BaAg2SiSe4 (I222)

BaAg2SiSe4 was built from BaAu2SiSe4 (I222; itself a constructed crystal) by replacing Au by Ag.

Our DFT code relaxed the cell in HSE06, with our DFT code's soft PAW datasets, plane waves to 420 eV, Gaussian smearing of 0.02 eV. That geometry also served for SCAN (VASP). A copy was also relaxed with r2SCAN (our DFT code) and the machine-learned potential PET-OMat-S.

Computing times, on virtual CPUs of a shared AMD EPYC server
Method | k-points | One run
HSE06 (our DFT code) | 5×5×5 | 64 s on 4 CPUs
HSE06 (VASP) | 3×3×3 | not given
r2SCAN (our DFT code) | 5×5×5 | 76 s on 1 CPU
SCAN (VASP) | 5×5×5 | not given
TM (VASP) | 5×5×5 | not given
DD-r2SCANH (VASP) | 3×3×3 | not given
PET-OMat-S | n/a | under 1 s on 1 CPU
One run is the wall time to compute the 8-atom cell from scratch, at fixed geometry with those k-points, plus any analysis of its bands, orbitals and charges, which differs between methods. One run of DD-r2SCANH (VASP) leaves out the run for its permittivity. Semilocal runs correct the energies, forces and stresses of HSE06 (VASP) for a coarse k-mesh, and a single run's time leaves them out.

data_BaAg2SiSe4
_symmetry_space_group_name_H-M 'I222'
_symmetry_Int_Tables_number 23
_cell_length_a 7.009
_cell_length_b 7.276
_cell_length_c 8.343
_cell_angle_alpha 90
_cell_angle_beta 90
_cell_angle_gamma 90
loop_
_atom_site_label
_atom_site_fract_x
_atom_site_fract_y
_atom_site_fract_z
Si1 0 0 0.5
Se1 0.3136 0.3152 0.155
Ba1 0 0 0
Ag1 0 0.5 0.2065

Si has 4 Se at 2.28 Å.

Property | Method and value
Band gap (eV) | HSE06 gives 1.26, r2SCAN gives 0.83, SCAN gives 0.67
Formation energy (eV/atom) | HSE06 gives −0.929, r2SCAN gives −0.932, PET-OMat-S gives −0.788
Volume per atom (Å³) | HSE06 gives 26.59, r2SCAN gives 26.48, PET-OMat-S gives 27.31
Bulk modulus (GPa) | PET-OMat-S gives 31
Harmonic-mean electron mass (m_e) | r2SCAN gives 0.225
Harmonic-mean hole mass (m_e) | r2SCAN gives 0.37
Shear modulus (GPa) | PET-OMat-S gives 12

In HSE06 the gap is indirect; the conduction edge is mainly Ag s and Se s. LDA in the program VASP disagrees on the band gap, giving 0.13 eV. Local-orbital PBEsol+D3 in the program GPAW disagrees on the band gap, giving 0.23 eV.

At 0 K, PBEsol in our DFT code finds no imaginary vibration at the zone centre.